SrMgAg2Au3 (C2)

This crystal was derived from CaMgAg5 (I-4m2; itself a constructed crystal) by replacing 60% of the Ag by Au in an ordered pattern, then replacing Ca by Sr.

Structure relaxed by r2SCAN in a DFT program. Relaxed separately: the hybrid HSE06, PBEsol and the machine-learned potential MACE-MPA-0.

Computing times, on virtual CPUs of a shared AMD EPYC server
Method | k-points | One run
r2SCAN | 8×8×8 | 4 min on 1 CPU
PBEsol | 8×8×8 | 2 min on 1 CPU
HSE06 | 7×7×7 | 1.7 min on 8 CPUs
HSE12s | 7×7×7 | 2 min on 8 CPUs
MACE-MPA-0 | n/a | under 1 s on 1 CPU
One run is the wall time to compute the 7-atom cell from scratch, at fixed geometry with those k-points, plus any analysis of its bands, orbitals and charges, which differs between methods.

HSE06 tends to make a metal's bands too wide and its moments too large, so a GGA is often nearer to measurement. The density of states is a broadened average over interpolated bands, and can be 20% or more from the value at the Fermi level itself.

The crystal is monoclinic (C2). Its primitive cell in extended XYZ format, in Å:
7
Lattice="-3.593 3.593 2.6623 3.639 -3.639 2.7836 3.5936 3.6395 -2.7229" pbc="T T T"
Mg 0.007 3.6 1.331
Sr 0 0 0
Ag 3.635 -0.004 1.392
Ag 1.429 1.383 2.723
Au 2.192 2.192 0
Au -1.385 1.4 2.692
Au 1.446 -1.43 2.754

Property | r2SCAN | HSE06 | PBEsol | MACE-MPA-0
Formation energy (eV/atom) | −0.479 | −0.437 | −0.446 | −0.470
Volume per atom (Å³) | 20.35 | 20.71 | 19.72 | 20.98
Bulk modulus (GPa) | 82 | n/a | 89 | 69
Density of states at E_F (states/eV per atom) | 0.31 | 0.32 | 0.34 | n/a
Shear modulus (GPa) | 26 | n/a | 29 | 25
Debye temperature from elasticity (K) | 190 | n/a | 199 | 189
Highest phonon at Γ (cm⁻¹) | n/a | n/a | 280 | 248

It has no band gap in r2SCAN. It has none in HSE06 or HSE12s either.

At 0 K, PBEsol finds no imaginary vibration at the zone centre.